Relaxed surfaces of AlTi3O8 (Pmmn)

Miller indices refer to the conventional cell with roughly a = 7.5 Å, b = 3.7 Å, c = 9.5 Å. A slab's termination, or an adsorbate's site, needn't be the most stable one. Unless it was free, the lattice is the bulk crystal's, which may come from another functional.

A (201) slab (12 Al, 96 O and 36 Ti atoms, net moment 10 μB), relaxed in r2SCAN+U:
144
Lattice="7.4722 0 0 0 20.5108 0 0 0 24.1007" pbc="T T F"
O 2.799 10.757 7.342
O 6.521 10.758 7.345
O 0.91 5.796 7.414
O 4.662 5.802 7.436
O 0.932 16.068 7.449
O 2.802 0.512 7.461
O 6.528 0.512 7.463
O 4.666 16.104 7.479
O 2.791 3.655 8.084
O 6.533 3.656 8.092
O 0.917 8.858 8.105
O 4.656 8.86 8.136
O 2.804 13.914 8.135
O 6.532 13.917 8.134
Ti 0.93 14.487 8.241
O 0.931 18.867 8.23
Ti 0.928 4.212 8.293
Ti 4.663 4.211 8.289
Al 2.784 9.183 8.343
Al 6.525 9.186 8.348
Ti 4.668 14.503 8.27
O 4.667 18.9 8.297
Ti 2.789 19.492 8.368
Ti 6.545 19.492 8.369
O 0.933 12.325 8.592
O 4.668 12.33 8.61
O 4.662 2.175 8.729
O 0.927 2.196 8.774
Ti 0.916 7.006 8.819
O 2.782 7.423 8.821
O 6.522 7.428 8.845
Ti 2.796 1.792 8.852
Ti 6.533 1.792 8.854
Ti 4.653 7.005 8.867
Ti 2.797 12.044 8.892
Ti 6.532 12.046 8.903
Al 0.93 17.138 8.981
Al 4.669 17.159 9.025
O 2.8 17.331 8.959
O 6.536 17.329 8.958
O 4.654 5.148 9.807
O 0.938 5.179 9.795
O 2.795 10.257 9.778
O 6.542 10.263 9.78
O 0.933 15.358 9.818
O 4.668 15.363 9.838
O 2.723 20.458 9.862
O 6.611 20.456 9.865
O 2.851 2.192 10.809
O 6.475 2.19 10.809
O 2.803 12.45 10.818
O 6.542 12.453 10.811
O 0.93 17.622 10.83
O 0.928 7.428 10.876
O 4.632 7.392 10.884
O 4.671 17.624 10.866
Ti 6.544 10.624 11.643
Ti 2.809 10.67 11.63
O 0.931 0.286 11.745
Al 2.854 0.483 11.661
Al 6.479 0.482 11.663
Ti 0.933 15.835 11.686
Ti 4.674 15.872 11.732
O 4.666 0.148 11.784
O 2.791 5.208 11.817
O 6.53 5.201 11.788
Ti 0.922 5.614 11.772
Ti 4.661 5.629 11.772
O 0.956 10.206 11.84
O 4.663 10.196 11.824
O 6.541 15.473 11.85
O 2.8 15.474 11.851
O 0.936 13.923 12.244
Ti 2.797 3.25 12.339
Ti 6.527 3.247 12.338
O 0.925 3.682 12.265
O 4.662 3.692 12.329
O 2.808 8.621 12.337
O 6.55 8.678 12.302
O 4.67 13.925 12.251
O 2.766 19.197 12.276
O 6.568 19.198 12.281
Al 4.71 8.4 12.436
Ti 6.533 13.546 12.388
Ti 2.807 13.562 12.407
Ti 4.667 18.824 12.428
Al 0.907 8.411 12.456
Ti 0.931 18.723 12.462
O 2.758 1.503 13.22
O 6.571 1.508 13.22
O 6.539 11.773 13.244
O 0.909 6.695 13.285
O 4.699 6.698 13.293
O 2.813 11.775 13.259
O 0.934 16.948 13.278
O 4.669 16.927 13.302
O 0.982 8.941 14.246
O 4.644 8.949 14.23
O 2.778 3.74 14.301
O 6.552 3.746 14.3
O 2.802 14.043 14.276
O 6.543 14.039 14.268
O 4.668 19.132 14.308
O 0.932 19.151 14.316
O 0.941 12.067 15.135
O 4.675 12.069 15.138
Al 6.545 12.247 15.087
Al 2.807 12.257 15.104
Ti 2.796 1.886 15.227
Ti 6.537 1.888 15.226
Ti 4.67 7.092 15.246
Ti 0.934 17.348 15.203
Ti 4.671 17.348 15.185
O 0.931 1.471 15.314
O 4.667 1.461 15.254
O 2.802 6.702 15.341
Ti 0.935 7.094 15.253
O 6.541 6.71 15.364
O 2.799 17.073 15.495
O 6.54 17.072 15.491
Ti 0.946 9.909 15.742
Ti 4.673 9.909 15.731
Al 4.665 20.209 15.736
Ti 2.799 4.675 15.819
Ti 6.537 4.677 15.821
O 6.546 10.51 15.827
Ti 6.536 14.901 15.843
Al 0.932 20.215 15.754
O 2.801 0.015 15.95
O 6.533 0.015 15.949
O 2.808 10.525 15.856
Ti 2.806 14.909 15.855
O 0.935 5.235 16.032
O 4.669 5.237 16.016
O 0.933 15.487 15.967
O 4.672 15.48 15.974
O 0.934 8.376 16.646
O 4.675 8.378 16.635
O 2.802 13.322 16.641
O 6.544 13.307 16.629
O 2.819 3.081 16.668
O 6.519 3.084 16.668
O 4.668 18.645 16.748
O 0.933 18.641 16.751

A (201) slab with H added as an adsorbate (12 Al, 1 H, 96 O and 36 Ti atoms, net moment 9 μB), relaxed in r2SCAN+U with the first 48 atoms held:
145
Lattice="7.4722 0 0 0 20.5108 0 0 0 24.1007" pbc="T T F"
O 0.889 5.765 6.13
O 2.797 10.764 6.08
O 6.505 10.761 6.088
O 2.787 0.512 6.231
O 6.531 0.513 6.231
O 4.641 5.813 6.191
O 0.936 16.092 6.223
O 4.671 16.093 6.225
O 2.785 3.656 6.844
O 0.894 8.854 6.805
O 6.523 3.658 6.854
O 4.635 8.854 6.889
O 2.807 13.923 6.886
O 6.541 13.927 6.883
Ti 4.654 4.22 7.04
Ti 0.936 14.497 7.007
Ti 4.675 14.497 7.009
O 0.932 18.887 7.029
O 4.668 18.888 7.03
Ti 0.92 4.195 7.057
Al 2.76 9.191 7.083
Al 6.504 9.193 7.094
Ti 2.799 19.49 7.133
Ti 6.537 19.49 7.132
O 0.94 12.337 7.34
O 4.672 12.331 7.35
O 0.92 2.196 7.517
O 4.655 2.184 7.506
Ti 0.891 7 7.489
Ti 2.793 1.798 7.619
Ti 6.519 1.798 7.62
Ti 4.627 7.015 7.63
O 2.747 7.43 7.574
O 6.507 7.433 7.608
Ti 2.802 12.046 7.642
Ti 6.542 12.05 7.659
O 2.801 17.335 7.721
O 6.537 17.334 7.721
Al 0.933 17.147 7.767
Al 4.668 17.148 7.768
O 0.931 5.212 8.534
O 2.773 10.263 8.515
O 6.562 10.269 8.522
O 4.645 5.151 8.555
O 0.94 15.359 8.586
O 4.671 15.36 8.587
O 2.801 20.457 8.634
O 6.537 20.455 8.633
O 6.545 12.465 9.549
O 2.787 2.197 9.576
O 6.524 2.193 9.575
O 4.579 7.384 9.63
O 0.911 7.493 9.58
O 2.822 12.455 9.566
O 0.933 17.623 9.612
O 4.671 17.626 9.609
Al 2.797 0.488 10.423
Al 6.535 0.488 10.423
Ti 6.56 10.586 10.402
Ti 2.829 10.675 10.378
O 0.93 0.251 10.54
O 4.666 0.251 10.537
O 6.514 5.184 10.507
Ti 0.903 5.565 10.534
Ti 4.639 5.645 10.513
Ti 0.938 15.839 10.461
Ti 4.683 15.84 10.463
O 2.778 5.197 10.557
O 0.987 10.225 10.603
O 4.667 10.199 10.561
O 2.81 15.479 10.625
O 6.546 15.475 10.616
O 6.572 8.712 11.019
O 0.945 13.918 10.995
O 4.678 13.927 11.01
O 2.798 19.202 11.032
O 6.537 19.203 11.033
Ti 2.797 3.255 11.099
Ti 6.496 3.258 11.093
O 0.912 3.704 11.07
O 4.648 3.689 11.072
O 2.826 8.606 11.069
Ti 6.548 13.519 11.128
Al 0.903 8.443 11.219
Al 4.749 8.405 11.172
Ti 2.812 13.552 11.164
Ti 0.932 18.735 11.235
Ti 4.667 18.737 11.229
O 2.787 1.483 11.979
O 6.521 1.485 11.978
O 0.893 6.706 11.991
O 4.723 6.695 12.03
O 2.823 11.781 12.015
O 6.561 11.77 11.99
O 4.673 16.956 12.044
O 0.938 16.948 12.05
O 1.032 8.932 12.999
O 4.643 8.938 12.965
O 2.794 14.029 13.039
O 6.565 14.018 13.022
O 2.791 3.722 13.062
O 6.532 3.731 13.055
O 0.929 19.141 13.086
O 4.663 19.153 13.081
Al 6.525 12.248 13.822
O 4.686 12.051 13.871
Al 2.849 12.265 13.852
O 0.925 1.465 14.035
O 4.661 1.472 14.037
Ti 2.792 1.885 14.019
Ti 6.53 1.885 14.013
Ti 0.944 7.087 13.984
Ti 4.678 7.093 13.983
Ti 0.932 17.357 13.972
Ti 4.67 17.375 13.966
O 2.805 6.691 14.068
O 6.549 6.706 14.097
O 0.949 12.121 14.151
O 2.801 17.096 14.275
O 6.537 17.095 14.265
Ti 0.965 9.895 14.498
Ti 4.685 9.905 14.457
O 6.557 10.497 14.544
Al 0.926 20.218 14.52
Al 4.661 20.226 14.518
Ti 2.806 4.679 14.568
Ti 6.539 4.683 14.566
O 2.822 10.523 14.599
Ti 2.814 14.919 14.611
Ti 6.522 14.904 14.589
O 2.794 0.032 14.744
O 6.53 0.033 14.742
O 0.929 15.48 14.721
O 4.671 15.507 14.69
O 0.939 5.236 14.763
O 4.674 5.239 14.768
H 0.94 12.572 15.018
O 2.799 3.094 15.438
O 6.537 3.096 15.432
O 0.938 8.365 15.39
O 4.684 8.373 15.368
O 6.471 13.336 15.393
O 2.863 13.357 15.414
O 0.928 18.647 15.526
O 4.667 18.656 15.525

A (201) slab with H added as an adsorbate (12 Al, 1 H, 96 O and 36 Ti atoms, net moment 9 μB), relaxed in r2SCAN+U with the first 48 atoms held:
145
Lattice="7.4722 0 0 0 20.5108 0 0 0 24.1007" pbc="T T F"
O 0.889 5.765 6.13
O 2.797 10.764 6.08
O 6.505 10.761 6.088
O 2.787 0.512 6.231
O 6.531 0.513 6.231
O 4.641 5.813 6.191
O 0.936 16.092 6.223
O 4.671 16.093 6.225
O 2.785 3.656 6.844
O 0.894 8.854 6.805
O 6.523 3.658 6.854
O 4.635 8.854 6.889
O 2.807 13.923 6.886
O 6.541 13.927 6.883
Ti 4.654 4.22 7.04
Ti 0.936 14.497 7.007
Ti 4.675 14.497 7.009
O 0.932 18.887 7.029
O 4.668 18.888 7.03
Ti 0.92 4.195 7.057
Al 2.76 9.191 7.083
Al 6.504 9.193 7.094
Ti 2.799 19.49 7.133
Ti 6.537 19.49 7.132
O 0.94 12.337 7.34
O 4.672 12.331 7.35
O 0.92 2.196 7.517
O 4.655 2.184 7.506
Ti 0.891 7 7.489
Ti 2.793 1.798 7.619
Ti 6.519 1.798 7.62
Ti 4.627 7.015 7.63
O 2.747 7.43 7.574
O 6.507 7.433 7.608
Ti 2.802 12.046 7.642
Ti 6.542 12.05 7.659
O 2.801 17.335 7.721
O 6.537 17.334 7.721
Al 0.933 17.147 7.767
Al 4.668 17.148 7.768
O 0.931 5.212 8.534
O 2.773 10.263 8.515
O 6.562 10.269 8.522
O 4.645 5.151 8.555
O 0.94 15.359 8.586
O 4.671 15.36 8.587
O 2.801 20.457 8.634
O 6.537 20.455 8.633
O 6.538 12.482 9.542
O 2.791 2.194 9.581
O 6.523 2.19 9.58
O 4.58 7.379 9.629
O 0.914 7.501 9.575
O 2.822 12.462 9.563
O 0.931 17.619 9.612
O 4.674 17.627 9.609
Al 2.803 0.487 10.422
Al 6.535 0.483 10.422
Ti 6.553 10.563 10.405
Ti 2.83 10.669 10.382
O 0.933 0.243 10.548
O 6.513 5.171 10.502
Ti 0.904 5.569 10.546
Ti 4.64 5.642 10.51
O 4.666 10.179 10.544
Ti 0.942 15.813 10.461
Ti 4.676 15.825 10.462
O 4.67 0.238 10.55
O 2.78 5.185 10.552
O 0.984 10.236 10.618
O 2.809 15.464 10.614
O 6.545 15.473 10.644
O 6.573 8.712 11.022
O 0.938 13.907 11.007
O 2.799 19.196 11.027
O 6.542 19.191 11.03
Ti 2.796 3.261 11.099
Ti 6.498 3.263 11.092
O 0.913 3.7 11.076
O 4.649 3.682 11.087
O 2.823 8.604 11.071
Ti 6.541 13.49 11.115
O 4.679 13.938 11.055
Al 0.904 8.44 11.227
Al 4.746 8.396 11.177
Ti 2.813 13.518 11.184
Ti 0.936 18.734 11.208
Ti 4.669 18.747 11.203
O 2.789 1.469 11.985
O 6.526 1.468 11.984
O 0.891 6.701 11.98
O 4.722 6.684 12.023
O 2.89 11.781 12
O 6.488 11.783 11.979
O 0.975 16.943 12.046
O 4.648 16.951 12.039
O 1.045 8.924 13.001
O 4.646 8.923 12.969
O 2.779 3.71 13.067
O 6.546 3.716 13.062
O 2.735 14.022 13.061
O 6.606 14.012 13.09
O 0.934 19.13 13.087
O 4.674 19.136 13.079
Al 6.641 12.184 13.834
O 4.69 12.083 13.868
Al 2.743 12.229 13.891
Ti 0.976 17.373 13.94
Ti 4.656 17.37 13.929
O 0.927 1.461 14.038
O 4.666 1.462 14.032
Ti 2.796 1.889 14.035
Ti 6.533 1.893 14.03
Ti 0.945 7.134 14.041
Ti 4.678 7.08 13.984
O 0.953 11.901 13.972
O 2.805 6.676 14.06
O 6.551 6.691 14.086
O 6.556 16.999 14.16
O 2.816 17.087 14.269
Ti 4.686 9.88 14.474
Ti 0.982 9.973 14.458
Ti 6.562 15.024 14.521
Al 0.93 20.218 14.518
Al 4.666 20.217 14.514
Ti 2.796 4.686 14.568
Ti 6.551 4.692 14.565
O 6.52 10.484 14.613
Ti 2.82 14.877 14.638
O 2.799 0.02 14.746
O 6.534 0.018 14.746
O 2.868 10.504 14.652
O 4.697 15.49 14.708
O 0.94 5.235 14.801
O 4.675 5.226 14.766
O 0.938 15.498 14.795
O 2.807 3.09 15.443
O 6.536 3.095 15.438
O 4.684 8.338 15.374
O 0.933 8.38 15.389
O 2.878 13.339 15.439
O 6.521 13.299 15.451
O 0.916 18.646 15.521
O 4.701 18.64 15.512
H 7.012 13.044 16.236

A (201) slab with H added as an adsorbate (12 Al, 1 H, 96 O and 36 Ti atoms, net moment 11 μB), relaxed in r2SCAN+U with the first 48 atoms held:
145
Lattice="7.4722 0 0 0 20.5108 0 0 0 24.1007" pbc="T T F"
O 0.889 5.765 6.13
O 2.797 10.764 6.08
O 6.505 10.761 6.088
O 2.787 0.512 6.231
O 6.531 0.513 6.231
O 4.641 5.813 6.191
O 0.936 16.092 6.223
O 4.671 16.093 6.225
O 2.785 3.656 6.844
O 0.894 8.854 6.805
O 6.523 3.658 6.854
O 4.635 8.854 6.889
O 2.807 13.923 6.886
O 6.541 13.927 6.883
Ti 4.654 4.22 7.04
Ti 0.936 14.497 7.007
Ti 4.675 14.497 7.009
O 0.932 18.887 7.029
O 4.668 18.888 7.03
Ti 0.92 4.195 7.057
Al 2.76 9.191 7.083
Al 6.504 9.193 7.094
Ti 2.799 19.49 7.133
Ti 6.537 19.49 7.132
O 0.94 12.337 7.34
O 4.672 12.331 7.35
O 0.92 2.196 7.517
O 4.655 2.184 7.506
Ti 0.891 7 7.489
Ti 2.793 1.798 7.619
Ti 6.519 1.798 7.62
Ti 4.627 7.015 7.63
O 2.747 7.43 7.574
O 6.507 7.433 7.608
Ti 2.802 12.046 7.642
Ti 6.542 12.05 7.659
O 2.801 17.335 7.721
O 6.537 17.334 7.721
Al 0.933 17.147 7.767
Al 4.668 17.148 7.768
O 0.931 5.212 8.534
O 2.773 10.263 8.515
O 6.562 10.269 8.522
O 4.645 5.151 8.555
O 0.94 15.359 8.586
O 4.671 15.36 8.587
O 2.801 20.457 8.634
O 6.537 20.455 8.633
O 6.549 12.467 9.544
O 2.788 2.195 9.577
O 6.524 2.191 9.576
O 4.58 7.386 9.632
O 0.912 7.495 9.578
O 2.82 12.456 9.566
O 0.931 17.625 9.608
O 4.669 17.625 9.621
Al 2.799 0.485 10.422
Al 6.531 0.485 10.424
Ti 6.562 10.578 10.4
Ti 2.827 10.672 10.374
O 0.929 0.245 10.541
O 4.664 0.242 10.547
O 6.517 5.184 10.506
Ti 0.906 5.562 10.536
Ti 4.643 5.647 10.513
Ti 0.94 15.835 10.458
Ti 4.685 15.837 10.461
O 2.781 5.196 10.555
O 0.989 10.224 10.604
O 4.666 10.199 10.561
O 2.812 15.479 10.62
O 6.547 15.471 10.604
O 6.573 8.713 11.022
O 0.948 13.921 11.003
O 4.68 13.923 11.001
O 2.8 19.197 11.033
O 6.529 19.201 11.045
Ti 2.802 3.257 11.098
Ti 6.498 3.258 11.092
O 0.915 3.703 11.07
O 4.652 3.688 11.067
O 2.827 8.605 11.071
Ti 6.548 13.518 11.121
Al 0.904 8.439 11.219
Al 4.748 8.406 11.178
Ti 2.814 13.552 11.165
Ti 0.93 18.735 11.229
Ti 4.665 18.735 11.245
O 2.803 1.479 11.978
O 6.525 1.482 11.978
O 0.895 6.704 11.988
O 4.724 6.698 12.031
O 2.832 11.782 12.014
O 6.55 11.77 11.981
O 0.935 16.946 12.037
O 4.69 16.942 12.058
O 1.039 8.929 12.998
O 4.645 8.945 12.975
O 2.821 14.042 13.036
O 6.549 14.032 13.014
O 2.802 3.723 13.057
O 6.529 3.731 13.051
O 0.94 19.134 13.079
O 4.638 19.123 13.113
Al 6.56 12.233 13.825
O 0.957 12.06 13.887
O 4.692 12.057 13.893
Al 2.825 12.254 13.865
O 0.936 1.471 14.008
O 4.672 1.45 14.042
Ti 2.805 1.878 14.02
Ti 6.54 1.879 14.014
Ti 0.949 7.09 13.991
Ti 4.682 7.091 13.987
Ti 0.948 17.342 13.954
Ti 4.681 17.347 13.968
O 2.811 6.691 14.067
O 6.552 6.706 14.096
O 2.804 17.04 14.222
O 6.552 17.033 14.226
Ti 0.97 9.901 14.494
Ti 4.689 9.903 14.473
Al 0.943 20.222 14.506
Al 4.663 20.204 14.543
Ti 2.81 4.677 14.564
Ti 6.544 4.681 14.562
O 2.823 10.521 14.616
O 6.567 10.492 14.558
Ti 2.81 14.902 14.614
Ti 6.55 14.887 14.583
O 2.794 0.04 14.746
O 6.552 0.042 14.747
O 0.94 15.471 14.743
O 0.944 5.233 14.759
O 4.678 5.239 14.769
O 4.683 15.486 14.756
O 2.809 3.092 15.436
O 6.547 3.095 15.43
O 0.941 8.361 15.388
O 4.689 8.371 15.378
O 2.813 13.314 15.401
O 6.552 13.283 15.373
O 0.9 18.64 15.508
O 4.726 18.653 15.553
H 5.532 18.563 16.073

A (201) slab (12 Al, 96 O and 36 Ti atoms, net moment 10 μB), relaxed in r2SCAN+U with the first 48 atoms held:
144
Lattice="7.4722 0 0 0 20.5108 0 0 0 24.1007" pbc="T T F"
O 0.889 5.765 6.13
O 2.797 10.764 6.08
O 6.505 10.761 6.088
O 2.787 0.512 6.231
O 6.531 0.513 6.231
O 4.641 5.813 6.191
O 0.936 16.092 6.223
O 4.671 16.093 6.225
O 2.785 3.656 6.844
O 0.894 8.854 6.805
O 6.523 3.658 6.854
O 4.635 8.854 6.889
O 2.807 13.923 6.886
O 6.541 13.927 6.883
Ti 4.654 4.22 7.04
Ti 0.936 14.497 7.007
Ti 4.675 14.497 7.009
O 0.932 18.887 7.029
O 4.668 18.888 7.03
Ti 0.92 4.195 7.057
Al 2.76 9.191 7.083
Al 6.504 9.193 7.094
Ti 2.799 19.49 7.133
Ti 6.537 19.49 7.132
O 0.94 12.337 7.34
O 4.672 12.331 7.35
O 0.92 2.196 7.517
O 4.655 2.184 7.506
Ti 0.891 7 7.489
Ti 2.793 1.798 7.619
Ti 6.519 1.798 7.62
Ti 4.627 7.015 7.63
O 2.747 7.43 7.574
O 6.507 7.433 7.608
Ti 2.802 12.046 7.642
Ti 6.542 12.05 7.659
O 2.801 17.335 7.721
O 6.537 17.334 7.721
Al 0.933 17.147 7.767
Al 4.668 17.148 7.768
O 0.931 5.212 8.534
O 2.773 10.263 8.515
O 6.562 10.269 8.522
O 4.645 5.151 8.555
O 0.94 15.359 8.586
O 4.671 15.36 8.587
O 2.801 20.457 8.634
O 6.537 20.455 8.633
O 6.548 12.467 9.545
O 2.788 2.196 9.577
O 6.524 2.192 9.576
O 4.579 7.385 9.632
O 0.91 7.495 9.578
O 2.819 12.456 9.566
O 0.934 17.623 9.612
O 4.671 17.625 9.613
Al 2.799 0.487 10.423
Al 6.535 0.485 10.422
Ti 6.56 10.58 10.4
Ti 2.826 10.672 10.374
O 0.931 0.248 10.539
O 4.667 0.247 10.539
O 6.514 5.183 10.508
Ti 0.903 5.563 10.536
Ti 4.64 5.647 10.514
Ti 0.939 15.838 10.46
Ti 4.683 15.839 10.461
O 2.779 5.196 10.557
O 0.987 10.225 10.605
O 4.665 10.199 10.561
O 2.81 15.478 10.618
O 6.547 15.474 10.608
O 6.571 8.714 11.022
O 0.946 13.92 11
O 4.678 13.924 11
O 2.8 19.201 11.034
O 6.537 19.201 11.036
Ti 2.799 3.256 11.1
Ti 6.496 3.257 11.095
O 0.912 3.703 11.071
O 4.649 3.688 11.073
O 2.826 8.606 11.072
Ti 6.547 13.521 11.121
Al 0.902 8.44 11.22
Al 4.747 8.407 11.177
Ti 2.812 13.554 11.163
Ti 0.932 18.734 11.235
Ti 4.668 18.736 11.234
O 2.789 1.48 11.979
O 6.524 1.481 11.978
O 0.892 6.704 11.989
O 4.722 6.699 12.032
O 2.831 11.782 12.015
O 6.548 11.771 11.982
O 0.94 16.947 12.048
O 4.676 16.947 12.048
O 1.036 8.929 12.999
O 4.643 8.945 12.976
O 2.814 14.044 13.033
O 6.55 14.033 13.014
O 2.792 3.718 13.061
O 6.532 3.725 13.056
O 0.931 19.138 13.086
O 4.666 19.138 13.086
Al 6.557 12.237 13.824
O 0.954 12.062 13.885
O 4.689 12.061 13.891
Al 2.821 12.257 13.863
O 0.926 1.461 14.035
O 4.663 1.462 14.033
Ti 2.795 1.878 14.019
Ti 6.531 1.881 14.014
Ti 0.945 7.09 13.992
Ti 4.679 7.091 13.986
Ti 0.94 17.353 13.97
Ti 4.678 17.352 13.97
O 2.807 6.688 14.068
O 6.549 6.704 14.097
O 2.807 17.074 14.27
O 6.543 17.071 14.255
Ti 0.967 9.902 14.494
Ti 4.686 9.904 14.473
Al 0.926 20.214 14.52
Al 4.664 20.214 14.519
Ti 2.806 4.675 14.569
Ti 6.54 4.68 14.567
O 2.821 10.524 14.616
O 6.564 10.496 14.559
Ti 2.808 14.905 14.611
Ti 6.545 14.889 14.584
O 2.797 0.025 14.743
O 6.531 0.026 14.742
O 0.935 15.481 14.72
O 4.68 15.479 14.719
O 0.94 5.232 14.764
O 4.674 5.236 14.768
O 2.803 3.089 15.436
O 6.537 3.092 15.432
O 0.938 8.362 15.388
O 4.685 8.371 15.377
O 2.807 13.322 15.399
O 6.549 13.291 15.372
O 0.931 18.641 15.523
O 4.673 18.639 15.524
